Relaxed structures from a DFT study of interstitial O in amorphous In-Ga-Zn oxide (In:Ga:Zn = 10:1:1)

They can include metastable forms and reference structures, such as a clean host or a free molecule. Learned potentials proposed many of the starting structures, and made any amorphous part.

A periodic cell (Ga6In60O106Zn6, charge -1, net moment 1 μB), relaxed in r2SCAN:
178
Lattice="13.4252 0 0 0 13.4252 0 0 0 13.4252" pbc="T T T"
O 6.821 5.827 0.016
O 6.322 10.471 0.013
O 5.772 0.369 0.23
O 11.536 12.331 0.189
O 2.058 0.6 0.309
In 10.459 3.312 0.269
O 12.486 3.706 0.463
In 8.918 6.047 0.633
In 0.503 2.12 0.687
O 0.91 6.089 0.756
O 10.12 1.363 0.949
O 10.863 6.869 0.929
O 3.39 9.357 0.854
In 2.644 7.263 0.988
In 3.871 13.341 1.15
In 6.229 2.344 1.343
O 0.958 10.778 1.297
In 12.351 10.516 1.407
In 3.069 3.704 1.504
O 10.421 9.736 1.479
In 7.162 12.66 1.456
O 3.841 5.582 1.562
O 4.196 2.042 1.749
O 9.216 4.227 1.676
In 5.846 5.895 1.861
In 5.351 9.879 1.857
In 13.091 4.959 1.986
In 11.295 0.129 2.139
O 1.213 3.448 2.322
O 5.306 12.039 2.314
O 13.238 1.079 2.419
O 9.031 12.447 2.5
O 7.152 1.047 2.595
O 7.806 6.428 2.58
O 5.484 7.8 2.706
In 2.306 10.121 2.725
O 6.259 3.998 2.757
O 7.273 9.821 2.78
In 10.986 7.568 2.864
O 2.232 7.923 2.93
O 2.719 12.333 2.855
In 9.249 10.482 3.035
O 12.359 11.926 2.962
O 12.776 6.465 3.327
O 12.339 9.108 3.319
Ga 7.389 8.062 3.387
In 0.842 12.988 3.494
In 8.395 4.581 3.567
O 12.049 3.735 3.659
O 4.163 9.943 3.733
In 8.711 0.824 3.835
O 9.306 8.422 3.776
O 10.715 0.907 3.986
O 10.229 5.745 4.076
In 0.386 2.65 4.184
In 0.572 7.933 4.334
In 3.951 7.875 4.332
In 4.337 12.057 4.365
Zn 5.253 3.983 4.474
O 1.098 10.006 4.459
O 1.738 1.157 4.625
In 12.209 10.721 4.719
Zn 10.955 2.595 4.887
O 8.887 2.887 4.855
O 4.51 5.846 4.885
O 0.85 4.507 5.036
O 10.129 10.684 5.007
In 12.288 5.347 5.141
O 4.731 0.611 5.183
O 7.126 7.929 5.236
O 6.976 4.729 5.321
O 3.696 3.304 5.374
O 0.033 12.361 5.37
O 8.105 13.21 5.478
O 2.261 7.352 5.574
Ga 3.22 1.533 5.694
In 2.621 5.141 5.754
In 9.182 8.605 5.894
O 5.673 11.473 5.908
O 12.645 1.871 6.037
O 13.03 7.104 6.003
O 2.909 11.926 5.989
Ga 7.918 3.478 6.364
In 6 6.382 6.384
O 10.424 7.119 6.396
O 4.647 8.205 6.392
In 1.227 10.781 6.409
In 6.367 0.16 6.484
O 11.123 4.18 6.455
In 6.25 9.564 6.488
O 12.71 9.755 6.613
In 9.17 11.813 6.569
In 0.362 0.336 6.938
O 8.198 10.022 6.929
O 6.89 2.173 7.166
Ga 11.958 8.062 7.21
O 2.302 1.204 7.351
In 2.811 7.854 7.598
O 8.59 4.561 7.665
In 3.992 11.395 7.67
In 12.008 2.877 7.824
O 2.563 5.701 7.777
O 10.774 12.309 7.78
In 10.403 5.604 7.891
O 6.949 7.504 7.947
O 0.305 4.039 8.031
O 2.387 9.871 7.976
O 5.7 4.94 8.131
O 0.387 11.969 8.059
O 5.209 13.117 8.133
O 10.688 9.237 8.153
Zn 11.974 10.862 8.212
O 7.977 12.637 8.229
O 5.612 10.237 8.453
O 12.143 6.77 8.589
In 1.711 2.742 8.822
O 3.824 2.883 8.759
O 13.376 1.481 8.904
In 5.968 2.878 8.914
O 10.567 1.752 8.957
In 0.563 5.795 9.035
In 7.512 5.766 9.066
Zn 6.498 11.886 9.165
In 9.649 13.308 9.241
In 3.918 5.148 9.328
O 4.136 7.341 9.273
In 3.836 0.644 9.367
O 1.351 7.68 9.494
O 3.156 12.095 9.533
O 10.984 4.256 9.554
O 9.389 6.609 9.571
In 5.937 8.483 9.585
In 1.357 11.09 9.726
In 9.681 8.752 9.861
O 12.759 10.268 9.996
O 7.528 3.821 10.145
O 5.551 1.401 10.344
In 9.412 2.96 10.345
O 1.961 4.478 10.307
In 12.178 1.39 10.582
O 7.716 9.129 10.608
O 2.431 1.412 10.737
O 6.448 6.494 10.747
O 8.612 0.913 10.834
O 11.117 12.984 10.825
In 3.066 8.113 10.889
In 13.196 8.361 10.895
In 11.006 5.804 10.972
O 4.646 4.212 11.081
O 6.374 11.905 11.095
O 13.145 6.107 11.153
O 11.116 7.873 11.209
O 4.747 9.344 11.209
O 1.643 9.542 11.345
Zn 3.187 3.069 11.476
O 9.981 10.314 11.575
O 0.851 12.097 11.64
In 12.03 11.321 11.747
In 6.769 0.667 11.838
O 10.717 2.256 11.836
In 6.49 4.483 11.906
Ga 1.521 0.359 11.991
Zn 7.324 7.522 12.009
In 7.993 10.7 12.106
Ga 5.075 10.935 12.083
O 0.001 1.391 12.19
O 9.7 4.878 12.333
In 1.267 5.276 12.286
O 2.793 6.765 12.372
In 10.022 0.236 12.62
O 3.705 11.901 12.831
O 6.995 2.707 12.882
O 12.541 9.543 12.855
In 2.019 10.713 13
O 8.252 12.613 13.018
O 2.108 3.477 13.06
In 10.554 8.656 13.102
O 8.556 8.043 13.249

A periodic cell (Ga6In60O106Zn6, charge -1, net moment 1 μB), relaxed in HSE06:
178
Lattice="13.4252 0 0 0 13.4252 0 0 0 13.4252" pbc="T T T"
O 6.828 5.811 0.005
O 5.775 0.365 0.228
O 11.534 12.332 0.185
O 2.079 0.616 0.304
In 10.472 3.307 0.273
O 12.483 3.692 0.51
In 8.931 6.035 0.632
In 0.511 2.126 0.685
O 0.924 6.087 0.759
O 10.148 1.353 0.93
O 3.395 9.342 0.87
O 10.856 6.886 0.952
In 2.651 7.26 1.001
In 3.875 13.337 1.144
In 6.222 2.347 1.342
O 0.959 10.729 1.288
In 12.35 10.529 1.403
In 3.07 3.705 1.484
O 3.849 5.574 1.543
O 10.428 9.753 1.48
In 7.154 12.682 1.463
O 4.197 2.052 1.719
O 9.218 4.22 1.667
In 5.849 5.895 1.836
In 5.351 9.874 1.858
In 13.116 4.961 1.992
In 11.325 0.148 2.129
O 1.228 3.455 2.319
O 5.304 12.037 2.304
O 13.253 1.071 2.396
O 8.971 12.426 2.528
O 7.178 1.074 2.581
O 7.798 6.41 2.575
O 6.247 4.005 2.744
O 5.477 7.782 2.708
In 2.301 10.112 2.729
O 7.272 9.789 2.765
In 11.005 7.58 2.868
O 2.232 7.917 2.941
O 2.709 12.321 2.855
In 9.237 10.467 3.026
O 12.371 11.935 2.955
O 12.775 6.457 3.329
O 12.341 9.115 3.322
Ga 7.38 8.041 3.378
In 8.37 4.551 3.542
In 0.847 12.999 3.495
O 12.081 3.736 3.687
O 4.159 9.937 3.72
In 8.703 0.794 3.849
O 9.31 8.407 3.764
O 10.697 0.915 3.949
O 10.212 5.731 4.056
In 0.407 2.673 4.19
In 0.569 7.939 4.338
In 3.944 7.876 4.334
In 4.323 12.043 4.366
Zn 5.248 4.002 4.476
O 1.101 9.999 4.465
O 1.748 1.181 4.568
In 12.204 10.729 4.712
Zn 10.961 2.588 4.876
O 8.884 2.894 4.854
O 4.506 5.859 4.911
O 10.124 10.7 4.987
O 0.868 4.511 5.06
O 4.704 0.598 5.188
In 12.317 5.343 5.155
O 7.122 7.928 5.228
O 6.971 4.731 5.314
O 3.688 3.313 5.367
O 0.044 12.366 5.365
O 8.11 13.242 5.526
O 2.259 7.356 5.583
Ga 3.2 1.546 5.676
In 2.632 5.152 5.767
In 9.162 8.594 5.861
O 5.685 11.48 5.88
O 12.99 7.13 5.974
O 2.92 11.881 5.992
O 12.63 1.871 6.055
Ga 7.913 3.485 6.361
In 6.008 6.387 6.381
O 10.399 7.157 6.443
O 4.653 8.215 6.38
In 1.216 10.779 6.411
In 6.34 0.169 6.474
O 11.151 4.208 6.478
In 6.242 9.581 6.47
O 12.691 9.771 6.604
In 9.165 11.807 6.577
O 8.194 10.015 6.885
In 0.324 0.332 6.951
O 6.881 2.182 7.167
Ga 11.937 8.076 7.217
O 2.242 1.228 7.298
O 8.584 4.588 7.646
In 2.827 7.862 7.593
In 3.979 11.39 7.681
In 12.015 2.891 7.836
O 2.571 5.713 7.779
O 10.768 12.321 7.769
In 10.402 5.618 7.897
O 6.929 7.485 7.951
O 2.374 9.863 7.973
O 0.313 4.034 8.078
O 5.694 4.932 8.14
O 0.39 11.968 8.057
O 5.207 13.101 8.126
O 10.712 9.252 8.219
Zn 11.968 10.87 8.219
O 8.008 12.601 8.266
O 5.604 10.23 8.434
O 12.158 6.764 8.573
In 1.719 2.721 8.808
O 3.826 2.827 8.757
O 13.369 1.487 8.922
In 5.968 2.886 8.916
O 10.575 1.758 8.968
In 0.565 5.797 9.052
In 7.516 5.764 9.065
Zn 6.498 11.875 9.164
In 9.662 13.318 9.239
In 3.921 5.158 9.321
O 4.126 7.348 9.276
In 3.874 0.637 9.399
O 1.343 7.675 9.519
O 3.14 12.111 9.513
O 10.964 4.268 9.556
O 9.388 6.612 9.58
In 5.933 8.481 9.575
In 1.35 11.108 9.736
In 9.682 8.743 9.888
O 12.771 10.289 10.02
O 7.547 3.818 10.144
O 5.596 1.385 10.327
In 9.424 2.955 10.349
O 1.988 4.492 10.304
In 12.182 1.383 10.598
O 7.709 9.126 10.607
O 2.449 1.403 10.739
O 6.455 6.487 10.738
O 11.116 12.984 10.834
O 8.626 0.911 10.852
In 3.057 8.12 10.886
In 13.193 8.373 10.888
O 4.665 4.195 11.041
In 11.01 5.806 10.973
O 6.37 11.895 11.102
O 13.147 6.097 11.156
O 11.129 7.868 11.219
O 4.736 9.345 11.183
O 1.645 9.551 11.346
Zn 3.171 3.09 11.458
O 9.963 10.303 11.594
O 0.869 12.104 11.65
In 6.78 0.674 11.846
O 10.724 2.259 11.835
In 12.012 11.314 11.755
In 6.488 4.483 11.891
Ga 1.529 0.366 11.996
Zn 7.317 7.526 12.007
In 7.983 10.71 12.1
Ga 5.078 10.913 12.088
O 0.015 1.399 12.192
In 1.282 5.304 12.283
O 9.744 4.882 12.354
O 2.787 6.792 12.379
In 10.016 0.23 12.618
O 3.711 11.873 12.847
O 6.952 2.712 12.88
O 12.522 9.551 12.857
In 2.02 10.707 13.002
O 8.248 12.611 13.026
O 2.104 3.502 13.051
In 10.555 8.652 13.116
O 8.582 7.999 13.233
O 6.322 10.421 13.422

A periodic cell (Ga6In60O106Zn6, charge -2), relaxed in r2SCAN:
178
Lattice="13.4252 0 0 0 13.4252 0 0 0 13.4252" pbc="T T T"
O 6.312 10.476 0.007
O 5.78 0.361 0.223
O 11.563 12.381 0.173
O 2.067 0.589 0.301
In 10.453 3.308 0.299
O 12.49 3.682 0.475
In 8.898 6.045 0.619
In 0.516 2.101 0.692
O 0.923 6.064 0.753
O 10.823 6.897 0.928
O 3.375 9.356 0.856
O 10.099 1.359 0.969
In 2.64 7.256 0.996
In 3.876 13.339 1.147
O 0.947 10.774 1.303
In 6.247 2.353 1.355
O 10.355 9.89 1.367
In 12.342 10.472 1.429
In 3.103 3.695 1.507
In 7.153 12.659 1.458
O 9.137 4.204 1.642
O 3.836 5.585 1.562
O 4.202 2.015 1.735
In 5.322 9.883 1.843
In 5.849 5.877 1.865
In 13.13 4.912 1.998
In 11.3 0.117 2.132
O 1.253 3.416 2.333
O 5.285 12.042 2.309
O 13.245 1.051 2.4
O 9.013 12.469 2.499
O 7.122 1.035 2.618
O 7.797 6.441 2.557
O 6.181 3.99 2.737
O 5.462 7.799 2.687
In 2.286 10.116 2.735
O 7.235 9.855 2.758
In 10.946 7.442 2.923
O 2.228 7.919 2.939
O 2.704 12.327 2.863
In 9.241 10.5 3.003
O 12.357 11.908 2.963
O 12.834 6.447 3.281
Ga 7.36 8.085 3.336
O 12.262 9.079 3.273
In 0.828 12.984 3.501
O 12.088 3.659 3.646
In 8.593 4.694 3.62
O 9.265 8.475 3.694
O 4.143 9.94 3.734
In 8.711 0.84 3.83
O 10.717 0.867 3.991
O 10.248 5.836 4.11
In 0.423 2.671 4.223
In 0.544 7.906 4.333
In 3.938 7.872 4.337
O 1.046 9.987 4.449
In 4.331 12.052 4.361
Zn 5.256 3.986 4.465
O 1.738 1.148 4.648
In 12.204 10.689 4.708
Zn 10.988 2.548 4.889
O 8.924 2.893 4.853
O 4.49 5.847 4.895
O 10.129 10.681 4.985
O 0.81 4.545 5.054
In 12.154 5.356 5.065
O 4.73 0.601 5.19
O 7.098 7.925 5.192
O 6.991 4.736 5.297
O 3.687 3.306 5.373
O 0.032 12.35 5.375
O 8.125 13.206 5.478
O 2.231 7.363 5.593
Ga 3.228 1.533 5.705
In 2.595 5.144 5.756
In 9.147 8.562 5.791
O 12.893 7.129 5.944
O 5.674 11.463 5.899
O 2.904 11.899 5.981
O 12.653 1.86 6.055
Ga 7.933 3.487 6.343
In 6.004 6.371 6.367
O 4.642 8.208 6.388
In 1.215 10.765 6.41
In 6.384 0.151 6.472
O 11.12 4.171 6.481
In 6.263 9.555 6.485
O 10.344 7.216 6.606
O 12.704 9.771 6.623
In 9.193 11.79 6.562
In 0.367 0.326 6.942
O 8.222 9.99 6.893
O 6.901 2.174 7.145
Ga 11.922 8.097 7.251
O 2.316 1.189 7.363
In 2.816 7.854 7.606
O 8.591 4.561 7.664
In 3.999 11.386 7.659
In 12.022 2.878 7.833
O 2.565 5.701 7.781
O 10.794 12.352 7.754
In 10.416 5.598 7.917
O 6.937 7.502 7.93
O 2.391 9.871 7.979
O 0.322 4.027 8.059
O 5.707 4.937 8.124
O 0.406 11.97 8.07
O 5.225 13.106 8.118
Zn 11.994 10.909 8.241
O 7.995 12.611 8.227
O 10.763 9.322 8.271
O 5.62 10.233 8.445
O 12.169 6.78 8.608
O 3.839 2.882 8.746
In 1.722 2.728 8.842
O 13.387 1.468 8.913
In 5.988 2.879 8.899
O 10.578 1.763 8.976
In 0.57 5.794 9.046
In 7.522 5.772 9.055
Zn 6.509 11.877 9.163
In 9.658 13.315 9.231
In 3.856 0.643 9.348
In 3.929 5.144 9.322
O 4.139 7.339 9.273
O 1.364 7.68 9.507
O 3.178 12.093 9.529
O 10.999 4.259 9.577
O 9.388 6.605 9.609
In 5.941 8.48 9.578
In 1.379 11.09 9.738
In 9.683 8.754 9.881
O 12.798 10.29 10.028
O 7.539 3.823 10.142
O 5.573 1.395 10.324
O 1.98 4.475 10.315
In 9.425 2.97 10.374
In 12.18 1.383 10.589
O 7.71 9.135 10.604
O 2.46 1.411 10.729
O 6.441 6.494 10.728
O 8.619 0.919 10.83
O 11.12 12.978 10.817
In 3.073 8.109 10.896
In 13.198 8.368 10.898
In 11.017 5.809 10.993
O 4.659 4.205 11.072
O 6.379 11.904 11.089
O 13.159 6.103 11.164
O 11.125 7.873 11.231
O 4.752 9.344 11.201
O 1.66 9.54 11.358
Zn 3.204 3.067 11.484
O 9.983 10.317 11.577
O 0.871 12.106 11.643
In 6.777 0.663 11.835
In 12.031 11.322 11.765
O 10.726 2.245 11.861
In 6.5 4.476 11.901
Ga 1.538 0.365 11.981
Zn 7.303 7.519 12.002
In 8 10.688 12.125
Ga 5.077 10.939 12.07
O 0.035 1.42 12.169
O 9.701 4.86 12.329
In 1.287 5.268 12.287
O 2.81 6.76 12.378
In 10.026 0.234 12.628
O 3.708 11.896 12.828
O 6.987 2.698 12.877
O 12.55 9.541 12.863
In 2.012 10.719 13.01
O 8.252 12.613 13.015
O 2.13 3.469 13.066
In 10.543 8.662 13.117
O 8.533 8.054 13.233
O 6.801 5.835 13.423

A periodic cell (Ga6In60O106Zn6, charge -2), relaxed in HSE06:
178
Lattice="13.4252 0 0 0 13.4252 0 0 0 13.4252" pbc="T T T"
O 5.777 0.35 0.216
O 11.551 12.386 0.164
O 2.076 0.595 0.291
In 10.469 3.302 0.309
O 12.492 3.671 0.517
In 8.914 6.033 0.632
In 0.534 2.113 0.687
O 0.928 6.081 0.741
O 3.385 9.344 0.868
O 10.119 1.351 0.953
O 10.819 6.916 0.966
In 2.646 7.259 1.002
In 3.873 13.329 1.135
O 0.95 10.712 1.291
In 6.219 2.35 1.355
O 10.361 9.906 1.371
In 12.345 10.467 1.436
In 3.113 3.7 1.497
O 3.838 5.588 1.528
In 7.139 12.68 1.462
O 4.181 2.006 1.694
O 9.175 4.21 1.666
In 5.851 5.872 1.847
In 5.324 9.874 1.843
In 13.156 4.927 1.991
In 11.336 0.13 2.109
O 1.268 3.437 2.329
O 5.278 12.037 2.296
O 13.261 1.044 2.366
O 8.943 12.444 2.524
O 7.141 1.062 2.603
O 7.794 6.411 2.571
O 6.088 3.986 2.701
O 5.461 7.776 2.693
O 7.234 9.817 2.74
In 2.283 10.107 2.74
In 10.967 7.447 2.947
O 2.233 7.915 2.948
O 2.691 12.31 2.862
In 9.226 10.485 2.995
O 12.378 11.916 2.951
O 12.854 6.44 3.284
Ga 7.355 8.06 3.334
O 12.264 9.086 3.276
In 0.833 13.002 3.499
In 8.651 4.705 3.639
O 12.114 3.66 3.674
O 9.266 8.468 3.696
O 4.143 9.932 3.721
In 8.703 0.814 3.831
O 10.701 0.862 3.944
O 10.276 5.854 4.136
In 0.45 2.706 4.228
In 0.549 7.909 4.336
In 3.935 7.87 4.338
In 4.315 12.04 4.357
Zn 5.251 4.004 4.465
O 1.048 9.978 4.456
O 1.747 1.178 4.584
In 12.201 10.701 4.7
Zn 11.006 2.518 4.877
O 8.941 2.903 4.86
O 4.489 5.858 4.928
O 10.129 10.713 4.961
O 0.823 4.551 5.092
In 12.173 5.354 5.077
O 4.698 0.591 5.191
O 7.094 7.922 5.191
O 6.999 4.737 5.282
O 3.677 3.316 5.373
O 0.044 12.358 5.369
O 8.125 13.25 5.519
O 2.232 7.364 5.6
Ga 3.205 1.547 5.688
In 2.608 5.152 5.774
In 9.129 8.549 5.776
O 12.851 7.16 5.912
O 5.683 11.476 5.868
O 2.913 11.854 5.982
O 12.633 1.858 6.073
Ga 7.93 3.491 6.341
In 6.017 6.374 6.364
O 4.648 8.22 6.375
In 1.204 10.765 6.41
In 6.352 0.165 6.457
O 11.153 4.204 6.517
In 6.25 9.576 6.46
O 10.311 7.246 6.649
O 12.683 9.787 6.615
In 9.184 11.795 6.558
O 8.211 9.997 6.838
In 0.327 0.321 6.957
O 6.888 2.186 7.145
O 2.252 1.212 7.31
Ga 11.906 8.107 7.253
O 8.584 4.585 7.65
In 2.833 7.862 7.598
In 3.984 11.384 7.667
O 10.782 12.354 7.746
In 12.03 2.889 7.846
O 2.57 5.714 7.787
In 10.413 5.609 7.928
O 6.922 7.481 7.936
O 2.377 9.863 7.974
O 0.329 4.017 8.116
O 5.701 4.929 8.134
O 0.402 11.965 8.067
O 5.22 13.093 8.108
Zn 11.983 10.91 8.244
O 10.774 9.318 8.321
O 8.024 12.581 8.257
O 5.612 10.227 8.421
O 12.182 6.774 8.588
O 3.84 2.823 8.743
In 1.731 2.702 8.832
O 13.377 1.468 8.93
In 5.987 2.888 8.904
O 10.586 1.767 8.985
In 0.572 5.796 9.063
In 7.525 5.768 9.059
Zn 6.51 11.869 9.156
In 9.668 13.323 9.229
In 3.931 5.153 9.317
O 4.131 7.345 9.274
In 3.893 0.635 9.382
O 1.352 7.677 9.53
O 3.156 12.111 9.505
O 10.975 4.27 9.588
O 9.386 6.604 9.624
In 5.937 8.478 9.565
In 1.366 11.107 9.746
In 9.686 8.739 9.91
O 12.8 10.306 10.05
O 7.555 3.819 10.147
O 5.617 1.378 10.307
O 2.01 4.489 10.315
In 9.434 2.961 10.375
In 12.179 1.376 10.604
O 7.704 9.127 10.603
O 2.474 1.404 10.73
O 6.446 6.486 10.723
O 8.63 0.917 10.844
O 11.115 12.977 10.822
In 3.063 8.119 10.887
In 13.192 8.377 10.893
O 4.68 4.183 11.031
In 11.02 5.806 11.004
O 6.373 11.894 11.09
O 13.161 6.092 11.164
O 11.137 7.864 11.247
O 4.738 9.348 11.169
O 1.657 9.55 11.356
Zn 3.189 3.087 11.47
O 9.961 10.303 11.592
O 0.883 12.111 11.648
In 6.787 0.671 11.844
In 12.004 11.313 11.774
O 10.729 2.247 11.86
In 6.495 4.474 11.893
Ga 1.539 0.37 11.98
Zn 7.303 7.52 11.998
In 7.988 10.703 12.112
Ga 5.08 10.918 12.071
O 0.046 1.433 12.167
In 1.307 5.298 12.28
O 9.747 4.865 12.367
O 2.807 6.79 12.378
In 10.016 0.234 12.624
O 3.711 11.868 12.836
O 6.943 2.701 12.881
O 12.526 9.549 12.867
In 2.013 10.713 13.008
O 8.244 12.615 13.017
O 2.131 3.496 13.063
In 10.542 8.656 13.137
O 8.562 8.002 13.221
O 6.817 5.812 13.422
O 6.313 10.425 13.412
